Relaxed structures: Pm-3m HfIr3(100) on Pm-3m TaIr3(100)

1 cell of HfIr3(100) on 1 of TaIr3(100), with [001] along [010]; the film is strained by −1.0% and −1.0% in the plane and +0.9% along its normal. The learned potential PET-MAD placed the film on the substrate, for up to three pairs of terminations. DFT then relaxed up to 6 Å on each side of the interface, with the rest of the substrate held and the rest of the film rigid, and the same atoms of each slab alone.

The interface (3 Hf, 18 Ir and 3 Ta atoms), relaxed in r2SCAN+rVV10:
24
Lattice="3.886 0 0 0 3.886 0 0 0 34.56" pbc="T T F"
Ir 0.003 1.944 6.555
Ir 1.947 3.883 6.555
Ta 0.002 0.001 8.342
Ir 1.942 1.941 8.384
Ir 1.943 0 10.356
Ir 0 1.941 10.356
Ta 0 0 12.275
Ir 1.943 1.942 12.292
Ir 1.943 0 14.224
Ir 3.886 1.943 14.224
Ta 3.886 0.001 16.206
Ir 1.942 1.943 16.173
Ir 1.942 0 18.084
Ir 3.885 1.943 18.084
Hf 3.885 0.001 20.127
Ir 1.942 1.944 20.089
Ir 1.942 0.001 22.08
Ir 3.885 1.944 22.08
Hf 3.883 0.002 24.034
Ir 1.942 1.943 24.074
Ir 1.945 0 26.054
Ir 0.004 1.941 26.055
Ir 1.946 1.939 27.983
Hf 0.001 3.886 27.998

The strained slab of Pm-3m HfIr3(100) alone (3 Hf and 9 Ir atoms), relaxed in r2SCAN+rVV10:
12
Lattice="3.886 0 0 0 3.886 0 0 0 23.04" pbc="T T F"
Ir 1.938 0 6.586
Ir 3.882 1.947 6.586
Hf 3.881 0.003 8.535
Ir 1.938 1.946 8.502
Ir 1.938 0.003 10.503
Ir 3.881 1.946 10.503
Hf 3.88 0.003 12.454
Ir 1.938 1.945 12.494
Ir 1.941 0.002 14.475
Ir 0 1.943 14.475
Hf 3.883 0.001 16.418
Ir 1.942 1.941 16.403

The interface (3 Hf, 18 Ir and 3 Ta atoms), relaxed in r2SCAN+rVV10:
24
Lattice="3.886 0 0 0 3.886 0 0 0 34.56" pbc="T T F"
Ir 1.945 1.939 6.532
Ta 0.005 3.884 6.537
Ir 0.002 1.939 8.415
Ir 1.945 3.885 8.415
Ir 1.942 1.942 10.376
Ta 0.001 3.885 10.422
Ir 0 1.942 12.313
Ir 1.943 3.885 12.313
Ir 1.943 1.942 14.261
Ta 0 3.886 14.33
Ir 3.885 1.943 16.187
Ir 1.943 3.886 16.187
Hf 0 0 18.237
Ir 1.943 1.943 18.187
Ir 1.942 0 20.179
Ir 3.885 1.943 20.179
Hf 3.885 0 22.159
Ir 1.942 1.943 22.175
Ir 1.942 0 24.154
Ir 0 1.944 24.154
Hf 3.885 0.003 26.11
Ir 1.941 1.944 26.151
Ir 0 1.944 28.028
Ir 1.944 3.883 28.029

The strained slab of Pm-3m HfIr3(100) alone (3 Hf and 9 Ir atoms), relaxed in r2SCAN+rVV10:
12
Lattice="3.886 0 0 0 3.886 0 0 0 23.04" pbc="T T F"
Hf 3.883 0.002 6.674
Ir 1.942 1.944 6.651
Ir 1.941 0.001 8.577
Ir 3.884 1.944 8.577
Hf 3.884 0.002 10.583
Ir 1.941 1.944 10.561
Ir 1.941 0.001 12.543
Ir 3.885 1.945 12.544
Hf 3.884 0.004 14.5
Ir 1.94 1.945 14.54
Ir 3.885 1.946 16.417
Ir 1.943 3.884 16.418
